Relaxed structures: Im-3m Fe(100) on F-43m CdS(100)

4 cells of Fe(100) on 2 of CdS(100), with [010] along [001]; the film is strained by +2.7% and +2.7% in the plane and −2.9% along its normal. The learned potential PET-MAD placed the film on the substrate, for up to three pairs of terminations. DFT then relaxed up to 6 Å on each side of the interface, with the rest of the substrate held and the rest of the film rigid, and the same atoms of each slab alone.

The interface (Cd16Fe36S16), relaxed in r2SCAN+rVV10:
68
Lattice="4.1451 4.1451 0 -4.1451 4.1451 0 0 0 48" pbc="T T F"
Cd 0.002 8.282 7.354
S -1.817 4.143 7.555
S 1.823 4.144 7.558
Cd -2.072 2.071 9.048
Cd -2.072 6.214 9.046
S 0.001 2.061 10.531
S 0 6.23 10.531
Cd 0 0 11.981
Cd 0 4.145 11.981
S -2.072 4.145 13.446
S 2.072 4.145 13.446
Cd -2.072 2.072 14.912
Cd 2.073 2.073 14.912
S 0 2.072 16.377
S 0 6.218 16.377
Cd 0 0 17.843
Cd 0 4.145 17.843
S -2.072 4.145 19.308
S 2.072 4.145 19.308
Cd -2.072 2.072 20.774
Cd 2.072 2.072 20.774
S 0 2.072 22.239
S 0 6.218 22.239
Cd 0 0 23.705
Cd 0 4.145 23.705
S -2.056 3.961 25.172
S 2.056 4.328 25.175
Cd -2.063 6.217 26.15
Cd -1.078 3.162 27.604
Cd 1.076 5.16 27.601
S 1.035 1.041 28.544
S 3.106 3.143 28.549
Fe -1.069 1.103 29.566
Fe -3.079 3.08 29.565
Fe 0.997 3.148 29.584
Fe -0.999 5.178 29.582
Fe -1.04 3.129 30.916
Fe 1.038 5.197 30.917
Fe 1.033 1.057 30.963
Fe 3.111 3.126 30.965
Fe -1.038 1.054 32.331
Fe -3.108 3.128 32.331
Fe 1.035 3.129 32.335
Fe -1.037 5.199 32.335
Fe 1.035 1.056 33.71
Fe -1.038 3.126 33.7
Fe 3.109 3.127 33.71
Fe 1.036 5.201 33.7
Fe -1.037 1.055 35.087
Fe -3.11 3.127 35.087
Fe 1.036 3.127 35.087
Fe -1.037 5.2 35.087
Fe 1.036 1.055 36.472
Fe -1.037 3.128 36.472
Fe 3.108 3.127 36.472
Fe 1.036 5.2 36.472
Fe -1.037 1.055 37.858
Fe -3.11 3.127 37.858
Fe 1.036 3.127 37.858
Fe -1.037 5.2 37.858
Fe 1.036 1.055 39.243
Fe -1.037 3.128 39.243
Fe 3.108 3.127 39.243
Fe 1.036 5.2 39.243
Fe -1.037 1.055 40.629
Fe -3.11 3.127 40.629
Fe 1.036 3.127 40.629
Fe -1.037 5.2 40.629

The strained slab of Im-3m Fe(100) alone (Fe36), relaxed in r2SCAN+rVV10:
36
Lattice="4.1451 4.1451 0 -4.1451 4.1451 0 0 0 25.6" pbc="T T F"
Fe -1.037 1.056 7.335
Fe -3.11 3.128 7.335
Fe 1.035 3.128 7.335
Fe -1.037 5.201 7.335
Fe 1.036 1.056 8.621
Fe -1.037 3.128 8.621
Fe 3.108 3.128 8.621
Fe 1.035 5.201 8.621
Fe -1.037 1.056 10.035
Fe -3.11 3.128 10.035
Fe 1.035 3.128 10.035
Fe -1.037 5.201 10.035
Fe 1.036 1.056 11.418
Fe -1.037 3.128 11.418
Fe 3.108 3.128 11.418
Fe 1.036 5.201 11.418
Fe -1.037 1.056 12.8
Fe -3.11 3.128 12.8
Fe 1.035 3.128 12.8
Fe -1.037 5.201 12.8
Fe 1.036 1.056 14.186
Fe -1.037 3.128 14.186
Fe 3.108 3.128 14.186
Fe 1.035 5.201 14.186
Fe -1.037 1.056 15.571
Fe -3.11 3.128 15.571
Fe 1.035 3.128 15.571
Fe -1.037 5.201 15.571
Fe 1.036 1.056 16.957
Fe -1.037 3.128 16.957
Fe 3.108 3.128 16.957
Fe 1.035 5.201 16.957
Fe -1.037 1.056 18.343
Fe -3.11 3.128 18.343
Fe 1.035 3.128 18.343
Fe -1.037 5.201 18.343

The interface (Cd16Fe36S16), relaxed in r2SCAN+rVV10:
68
Lattice="4.1451 4.1451 0 -4.1451 4.1451 0 0 0 50.4" pbc="T T F"
S 1.972 4.136 7.499
Cd 2.101 5.748 9.246
Cd 2.097 2.537 9.257
S 0.008 2.068 10.661
S 0.016 6.221 10.657
Cd -4.126 4.144 12.134
Cd -0.021 4.146 12.129
S -2.072 4.145 13.587
S 2.072 4.145 13.587
Cd -2.072 2.072 15.052
Cd 2.073 2.073 15.052
S 0 2.072 16.518
S 0 6.218 16.518
Cd 0 0 17.983
Cd 0 4.145 17.983
S -2.072 4.145 19.449
S 2.072 4.145 19.449
Cd -2.072 2.072 20.915
Cd 2.072 2.072 20.915
S 0 2.072 22.38
S 0 6.218 22.38
Cd 0 0 23.846
Cd 0 4.145 23.846
S -2.072 4.145 25.311
S 2.072 4.145 25.311
Cd 2.071 6.217 26.744
Cd -2.068 6.218 26.793
S -0.037 2.066 28.232
S 0.041 6.21 28.243
Cd -0.025 4.134 29.796
Cd 4.14 4.143 29.794
S 2.061 2.072 30.931
Fe -0.155 2.073 31.809
Fe -2.075 4.037 31.828
Fe 2.071 4.246 31.829
Fe 0.131 6.221 31.813
Fe -0.011 4.142 33.162
Fe 4.131 4.141 33.163
Fe 2.061 6.215 33.183
Fe 2.061 2.069 33.265
Fe -0.012 2.069 34.574
Fe -2.082 4.143 34.578
Fe 2.062 4.14 34.578
Fe -0.009 6.214 34.574
Fe 2.062 2.069 35.962
Fe -0.01 4.142 35.953
Fe 4.135 4.141 35.953
Fe 2.062 6.214 35.952
Fe -0.01 2.069 37.333
Fe -2.083 4.141 37.333
Fe 2.062 4.141 37.333
Fe -0.01 6.214 37.333
Fe 2.062 2.069 38.719
Fe -0.01 4.141 38.719
Fe 4.135 4.141 38.719
Fe 2.062 6.214 38.719
Fe -0.01 2.069 40.105
Fe -2.083 4.141 40.105
Fe 2.062 4.141 40.105
Fe -0.01 6.214 40.105
Fe 2.062 2.069 41.49
Fe -0.01 4.141 41.49
Fe 4.135 4.141 41.49
Fe 2.062 6.214 41.49
Fe -0.01 2.069 42.876
Fe -2.083 4.141 42.876
Fe 2.062 4.141 42.876
Fe -0.01 6.214 42.876
